Relaxed surfaces of Hf4NbScSi4 (Pm)

Miller indices refer to the conventional cell with roughly a = 6.9 Å, b = 3.7 Å, c = 6.9 Å, beta = 90.2°. A slab's termination, or an adsorbate's site, needn't be the most stable one. Unless it was free, the lattice is the bulk crystal's, which may come from another functional.

A (111) slab (16 Hf, 4 Nb, 4 Sc and 16 Si atoms), relaxed in r2SCAN with the first 15 atoms held:
40
Lattice="7.8432 0 0 -1.7329 7.6681 0 0 0 26.362" pbc="T T F"
Sc 4.961 1.364 11.454
Nb 3.05 3.849 11.472
Hf 1.14 6.299 11.506
Hf -1.722 7.665 11.49
Si 2.295 1.304 12.224
Hf 0.233 3.021 12.515
Si 5.345 3.579 12.956
Si -0.981 5.473 12.961
Hf 4.138 6.04 13.401
Si 3.797 0.075 13.691
Hf 6.11 1.387 14.44
Sc 3.217 2.754 14.405
Nb 1.306 5.239 14.423
Hf 1.128 0.021 14.457
Si 0.551 2.694 15.175
Hf -0.316 3.362 7.717
Si 5.469 5.009 7.734
Sc 4.959 7.645 8.527
Nb 4.834 2.527 8.61
Hf -0.039 6.266 8.575
Hf 2.905 4.825 8.676
Si 2.283 7.59 9.069
Hf 1.991 1.7 9.618
Si 7.076 2.191 10.032
Si 0.738 4.117 10.044
Hf 5.87 4.671 10.468
Si 3.784 6.389 10.733
Hf 6.329 4.395 15.448
Si 3.585 4.948 15.922
Si 5.121 6.868 15.894
Hf 2.361 7.434 16.29
Si 2.016 1.474 16.812
Nb -0.399 6.574 17.336
Hf 7.178 1.408 17.374
Hf 4.434 2.736 17.446
Sc 1.441 4.19 17.388
Si 6.648 4.1 18.188
Hf 4.593 5.815 18.282
Si 5.165 0.5 18.846
Si 1.976 6.387 18.806

A (301) slab (20 Hf, 5 Nb, 5 Sc and 20 Si atoms), relaxed in r2SCAN with the first 14 atoms held:
50
Lattice="3.6989 0 0 0 21.8898 0 0 0 24.8811" pbc="T T F"
Hf 1.849 13.415 10.66
Si 0 6.58 10.806
Si 0 8.754 11.884
Hf 1.849 1.909 12.023
Hf 1.849 20.134 12.149
Nb 0 4.385 12.42
Si 0 12.588 12.443
Hf 0 15.32 12.447
Si 0 18.082 12.44
Sc 1.849 10.537 12.726
Hf 1.849 6.855 12.852
Si 0 0.02 12.998
Si 0 2.195 14.075
Hf 1.849 17.239 14.215
Si 0 21.637 7.554
Hf 1.849 15.199 7.769
Si 0 9.3 8.024
Hf 1.849 11.268 8.03
Si 0 3.851 8.08
Hf 0 6.572 8.112
Nb 0 17.463 8.127
Sc 1.849 1.737 8.2
Si 0 13.181 8.54
Hf 1.849 19.922 8.495
Si 0 15.328 9.715
Hf 1.849 8.43 9.835
Hf 1.849 4.823 9.955
Si 0 2.754 10.205
Nb 0 10.955 10.231
Si 0 19.116 10.268
Hf 0 21.865 10.251
Sc 1.849 17.089 10.566
Hf 1.849 13.579 14.316
Hf 0 8.775 14.616
Si 0 11.539 14.622
Nb 0 19.695 14.624
Si 0 6.01 14.656
Hf 1.849 0.318 15.03
Sc 1.849 3.962 14.96
Si 0 15.337 15.158
Si 0 17.468 16.325
Hf 1.849 10.685 16.393
Hf 1.849 7.065 16.554
Nb 0 13.19 16.729
Hf 0 2.136 16.784
Si 0 4.974 16.825
Si 0 21.343 16.811
Sc 1.849 19.36 16.995
Hf 1.849 15.44 17.107
Si 0 8.932 17.309
